Relaxed structures: Pm-3m BaNbO3(100) on Fm-3m Ag(100)

1 cell of BaNbO3(100) on 2 of Ag(100), with [001] along [001]; the film is strained by −0.1% and −0.1% in the plane and +0.2% along its normal. The learned potential PET-MAD placed the film on the substrate, for up to three pairs of terminations. DFT then relaxed up to 6 Å on each side of the interface, with the rest of the substrate held and the rest of the film rigid, and the same atoms of each slab alone.

The interface (12 Ag, 3 Ba, 3 Nb and 9 O atoms), relaxed in r2SCAN+rVV10:
27
Lattice="2.8869 2.8869 0 -2.8869 2.8869 0 0 0 35.84" pbc="T T F"
Ag 1.441 1.445 6.567
Ag 1.441 4.332 6.567
Ag -0.002 2.887 8.575
Ag 2.885 2.887 8.575
Ag -1.443 1.445 10.621
Ag 1.444 1.445 10.621
Ag 0.001 0.001 12.65
Ag 0.001 2.888 12.65
Ag -1.442 1.444 14.695
Ag 1.444 1.444 14.651
Ag 0.001 0.001 16.673
Ag 0.002 2.888 16.673
O -0.005 2.877 19.196
Nb 1.442 4.324 19.16
O -0.003 5.764 19.196
Ba -1.447 4.322 21.118
O 1.439 4.32 21.159
O -0.004 2.878 23.207
Nb 1.44 4.321 23.179
O -0.004 5.765 23.207
Ba -1.448 4.321 25.216
O 1.44 4.322 25.25
O -0.003 2.878 27.303
Nb 1.44 4.323 27.302
O -0.002 5.767 27.302
Ba -1.441 4.326 29.236
O 1.436 4.318 29.319

The strained slab of Pm-3m BaNbO3(100) alone (3 Ba, 3 Nb and 9 O atoms), relaxed in r2SCAN+rVV10:
15
Lattice="2.8869 2.8869 0 -2.8869 2.8869 0 0 0 24" pbc="T T F"
O -0.004 2.873 6.913
O -0.004 5.761 6.913
Nb 1.438 4.317 6.993
Ba -1.448 4.316 8.888
O 1.439 4.316 8.919
O -0.004 2.873 10.973
Nb 1.439 4.316 10.966
O -0.004 5.759 10.973
Ba -1.448 4.315 12.995
O 1.44 4.316 13.028
O -0.003 2.872 15.081
Nb 1.44 4.317 15.08
O -0.003 5.761 15.081
Ba -1.442 4.321 17.014
O 1.436 4.312 17.097

The interface (12 Ag, 3 Ba, 3 Nb and 9 O atoms), relaxed in r2SCAN+rVV10:
27
Lattice="2.8869 2.8869 0 -2.8869 2.8869 0 0 0 38.4" pbc="T T F"
Ag 1.441 1.445 7.397
Ag 1.441 4.332 7.397
Ag -0.002 2.887 9.405
Ag 2.885 2.887 9.405
Ag -1.443 1.445 11.45
Ag 1.444 1.445 11.45
Ag 0.001 0.003 13.474
Ag 0.001 2.89 13.474
Ag -1.442 1.448 15.496
Ag 1.444 1.448 15.501
Ag 0.001 0.006 17.529
Ag 0 2.893 17.529
Ba 1.435 1.488 20.625
O -1.457 1.483 20.859
O -0.012 0.041 22.806
Nb -1.455 1.485 22.754
O -0.012 2.928 22.806
O -1.456 1.485 24.83
Ba 1.432 1.485 24.826
O -0.013 0.041 26.891
Nb -1.456 1.485 26.887
O -0.013 2.927 26.893
O -1.458 1.483 28.951
Ba 1.427 1.485 28.992
Nb -1.461 1.486 30.889
O -0.014 0.044 30.957
O -0.016 2.929 30.96

The strained slab of Pm-3m BaNbO3(100) alone (3 Ba, 3 Nb and 9 O atoms), relaxed in r2SCAN+rVV10:
15
Lattice="2.8869 2.8869 0 -2.8869 2.8869 0 0 0 24" pbc="T T F"
O -1.459 1.484 6.95
Ba 1.432 1.487 6.999
O -0.014 0.042 8.921
Nb -1.457 1.485 8.923
O -0.014 2.928 8.921
O -1.458 1.485 10.949
Ba 1.43 1.485 11.035
O -0.014 0.042 13.027
Nb -1.457 1.485 13.023
O -0.014 2.928 13.029
O -1.459 1.484 15.087
Ba 1.425 1.486 15.128
Nb -1.462 1.487 17.025
O -0.015 0.045 17.093
O -0.018 2.93 17.096
